Relaxed structures: R-3m NaTmS2(10-14) on F-43m GaAs(100)

2 cells of NaTmS2(10-14) on 4 of GaAs(100), with [20-2-1] along [01-1]; the film is strained by +2.5% and +0.5% in the plane and −0.4% along its normal. The learned potential PET-MAD placed the film on the substrate, for up to three pairs of terminations. DFT then relaxed up to 6 Å on each side of the interface, with the rest of the substrate held and the rest of the film rigid, and the same atoms of each slab alone.

The interface (32 As, 32 Ga, 14 Na, 28 S and 14 Tm atoms), relaxed in r2SCAN+rVV10:
120
Lattice="0 7.9899 0 -7.9899 0 0 0 0 53.76" pbc="T T F"
Ga 0.001 -0.001 6.964
Ga -3.994 3.994 6.964
As -3.998 1.708 7.058
As -0.006 2.286 7.059
As -0.003 5.703 7.058
As -4.001 6.281 7.059
Ga -5.996 1.995 8.566
Ga -2.002 1.996 8.565
Ga -5.997 5.991 8.565
Ga -2.001 5.99 8.566
As -5.991 3.991 10.013
As -2 3.992 10.014
As -5.995 7.987 10.014
As -1.996 7.986 10.013
Ga -3.995 0 11.421
Ga 0 0 11.421
Ga -3.995 3.995 11.421
Ga 0 3.995 11.421
As -3.995 1.998 12.834
As 0 1.998 12.834
As -3.995 5.992 12.834
As 0 5.992 12.834
Ga -5.992 1.998 14.246
Ga -1.998 1.998 14.246
Ga -5.992 5.992 14.246
Ga -1.998 5.992 14.246
As -5.992 0 15.659
As -1.998 0 15.659
As -5.992 3.995 15.659
As -1.998 3.995 15.659
Ga -3.995 0 17.071
Ga 0 0 17.071
Ga -3.995 3.995 17.071
Ga 0 3.995 17.071
As -3.995 1.998 18.483
As 0 1.998 18.483
As -3.995 5.992 18.483
As 0 5.992 18.483
Ga -5.992 1.998 19.896
Ga -1.998 1.998 19.896
Ga -5.992 5.992 19.896
Ga -1.998 5.992 19.896
As -5.992 0 21.308
As -1.998 0 21.308
As -5.992 3.995 21.308
As -1.998 3.995 21.308
Ga -3.995 0.008 22.715
Ga 0 0.011 22.738
Ga -3.995 3.979 22.728
Ga 0 3.974 22.728
As -3.995 1.984 24.146
As -3.995 5.997 24.115
As 0 5.978 24.13
As -0.001 1.998 24.173
Ga -5.983 6.026 25.55
Ga -2.008 6.026 25.549
Ga -5.976 1.932 25.59
Ga -2.015 1.932 25.59
As -5.73 3.984 26.993
As -2.262 3.984 26.992
As -6.252 7.964 27.059
As -1.74 7.964 27.059
Ga -0.001 4.38 27.565
Ga -3.996 7.538 27.715
S -0.002 5.788 29.621
S -3.997 6.083 29.744
Tm -5.911 4.103 29.922
Tm -2.082 4.103 29.922
Na -6.172 0.129 29.965
Na -1.821 0.129 29.965
S -3.997 2.225 30.015
S -0.002 2.325 29.99
S -5.97 4.083 32.598
S -2.023 4.083 32.598
Tm -3.997 2.2 32.678
Tm -0.002 2.247 32.671
Na -3.997 6.249 32.651
Na -0.002 6.173 32.668
S -6.019 0.366 32.755
S -1.975 0.366 32.755
Tm -5.994 0.303 35.445
Tm -1.999 0.303 35.445
S -3.997 2.153 35.371
S -0.002 2.153 35.371
Na -5.994 4.298 35.445
Na -1.999 4.298 35.445
S -3.997 6.444 35.519
S -0.002 6.444 35.519
S -5.994 0.232 38.139
S -1.999 0.232 38.139
Na -3.997 2.377 38.214
Na -0.002 2.377 38.214
Tm -3.997 6.372 38.213
Tm -0.002 6.372 38.213
S -5.994 4.523 38.288
S -1.999 4.523 38.288
S -3.997 6.301 40.908
S -0.002 6.301 40.908
Na -5.994 0.457 40.982
Na -1.999 0.457 40.982
Tm -5.994 4.452 40.982
Tm -1.999 4.452 40.982
S -3.997 2.602 41.056
S -0.002 2.602 41.056
S -5.995 4.39 43.734
S -2 4.39 43.734
S -5.994 0.612 43.807
S -1.999 0.612 43.807
Tm -3.997 2.53 43.818
Tm -0.002 2.53 43.818
Na -3.998 6.476 43.821
Na -0.003 6.476 43.821
Tm -5.993 0.433 46.445
Tm -1.998 0.433 46.445
S -3.996 2.35 46.542
S -0.001 2.35 46.542
Na -5.991 4.564 46.616
Na -1.996 4.564 46.616
S -7.989 6.661 46.726
S -3.994 6.661 46.726

The strained slab of R-3m NaTmS2(10-14) alone (14 Na, 28 S and 14 Tm atoms), relaxed in r2SCAN+rVV10:
56
Lattice="0 7.9899 0 -7.9899 0 0 0 0 30.24" pbc="T T F"
S -3.997 5.902 6.693
S -0.002 5.902 6.693
Na -5.994 0.055 6.774
Na -2 0.055 6.774
S -3.997 2.3 6.879
S -0.002 2.3 6.879
Tm -5.995 4.179 6.992
Tm -2 4.179 6.992
Na -3.997 6.175 9.548
Na -0.002 6.175 9.548
Tm -3.997 2.128 9.567
Tm -0.002 2.128 9.567
S -5.995 4.009 9.568
S -2 4.009 9.568
S -5.995 0.304 9.653
S -2 0.304 9.653
S -3.998 2.075 12.278
S -0.003 2.075 12.278
Tm -5.995 0.225 12.352
Tm -2 0.225 12.352
Na -5.995 4.22 12.352
Na -2 4.22 12.352
S -3.998 6.365 12.426
S -0.003 6.365 12.426
S -5.995 0.154 15.046
S -2 0.154 15.046
Na -3.997 2.299 15.121
Na -0.002 2.299 15.121
Tm -3.998 6.294 15.12
Tm -0.003 6.294 15.12
S -5.995 4.445 15.195
S -2 4.445 15.195
S -3.998 6.223 17.815
S -0.003 6.223 17.815
Na -5.995 0.378 17.889
Na -2 0.378 17.889
Tm -5.995 4.374 17.889
Tm -2 4.374 17.889
S -3.998 2.524 17.963
S -0.003 2.524 17.963
S -5.996 4.312 20.641
S -2.001 4.312 20.641
S -5.995 0.534 20.714
S -2 0.534 20.714
Tm -3.998 2.452 20.725
Tm -0.003 2.452 20.725
Na -3.999 6.398 20.728
Na -0.004 6.398 20.728
Tm -5.994 0.354 23.352
Tm -1.999 0.354 23.352
S -3.997 2.272 23.449
S -0.002 2.272 23.449
Na -5.992 4.486 23.523
Na -1.997 4.486 23.523
S -3.995 6.583 23.633
S 0 6.583 23.633

The interface (32 As, 32 Ga, 14 Na, 28 S and 14 Tm atoms), relaxed in r2SCAN+rVV10:
120
Lattice="0 7.9899 0 -7.9899 0 0 0 0 56" pbc="T T F"
As -3.993 1.977 7.168
As -7.988 5.972 7.168
Ga -5.493 1.994 8.954
Ga -2.501 1.994 8.96
Ga -6.496 5.989 8.96
Ga -1.498 5.989 8.954
As -5.992 3.991 10.281
As -1.999 3.994 10.28
As -5.993 7.989 10.28
As -1.997 7.986 10.281
Ga 0 0.022 11.713
Ga -3.995 4.017 11.713
Ga -0.001 3.974 11.712
Ga -3.996 7.969 11.712
As -3.995 1.998 13.128
As 0 1.998 13.128
As -3.995 5.992 13.128
As 0 5.992 13.128
Ga -5.992 1.998 14.54
Ga -1.998 1.998 14.54
Ga -5.992 5.992 14.54
Ga -1.998 5.992 14.54
As -5.992 0 15.953
As -1.998 0 15.953
As -5.992 3.995 15.953
As -1.998 3.995 15.953
Ga -3.995 0 17.365
Ga 0 0 17.365
Ga -3.995 3.995 17.365
Ga 0 3.995 17.365
As -3.995 1.998 18.778
As 0 1.998 18.778
As -3.995 5.992 18.778
As 0 5.992 18.778
Ga -5.992 1.998 20.19
Ga -1.998 1.998 20.19
Ga -5.992 5.992 20.19
Ga -1.998 5.992 20.19
As -5.992 0 21.603
As -1.998 0 21.603
As -5.992 3.995 21.603
As -1.998 3.995 21.603
Ga -3.995 0 23.015
Ga 0 0 23.015
Ga -3.995 3.995 23.015
Ga 0 3.995 23.015
As -7.952 2.012 24.406
As -4.025 6.004 24.382
As -3.994 1.986 24.486
As 0 5.978 24.46
Ga -1.913 2.093 25.837
Ga -2.078 5.928 25.804
Ga -6.039 2.036 25.921
Ga -5.943 6.048 25.87
As -1.96 7.969 27.133
As -2.023 4.017 27.336
As -5.854 4.072 27.298
As -6.128 0.011 27.38
Ga -4.022 0.719 28.38
Ga -7.914 4.459 28.53
Ga -0.152 6.988 28.584
Ga -3.955 3.151 28.696
As -2.602 7.471 29.834
As -7.713 2.543 30.01
S -3.754 3.343 31.173
Tm -1.698 1.473 31.751
Na -5.703 5.527 31.807
Na -1.705 5.461 31.825
Tm -5.752 1.578 31.904
S -7.629 7.651 32.023
S -7.74 3.436 32.133
S -3.803 7.667 32.09
S -1.728 1.511 34.527
S -5.676 1.548 34.576
Na -3.689 3.665 34.703
Tm -7.699 7.656 34.668
Tm -3.687 7.664 34.722
Na -7.709 3.628 34.822
S -5.695 5.797 34.781
S -1.707 5.796 34.765
S -7.696 7.601 37.391
S -3.701 7.601 37.391
Na -5.698 1.756 37.465
Na -1.703 1.756 37.465
S -7.696 3.901 37.539
S -3.701 3.901 37.539
Tm -5.698 5.751 37.465
Tm -1.703 5.751 37.465
Tm -7.696 3.83 40.234
Tm -3.701 3.83 40.234
S -5.698 5.68 40.16
S -1.703 5.68 40.16
Na -7.696 7.825 40.234
Na -3.701 7.825 40.234
S -5.698 1.981 40.308
S -1.703 1.981 40.308
S -7.696 3.759 42.928
S -3.701 3.759 42.928
Tm -5.698 1.909 43.002
Tm -1.703 1.909 43.002
Na -5.698 5.904 43.002
Na -1.703 5.904 43.002
S -7.696 0.06 43.076
S -3.701 0.06 43.076
S -5.699 1.848 45.755
S -1.704 1.848 45.755
Na -7.697 3.934 45.841
Na -3.702 3.934 45.841
S -5.698 6.06 45.827
S -1.703 6.06 45.827
Tm -7.696 7.978 45.839
Tm -3.701 7.978 45.839
Tm -5.697 5.88 48.465
Tm -1.702 5.88 48.465
Na -5.695 2.022 48.636
Na -1.7 2.022 48.636
S -7.695 7.798 48.562
S -3.7 7.798 48.562
S -7.693 4.119 48.746
S -3.698 4.119 48.746
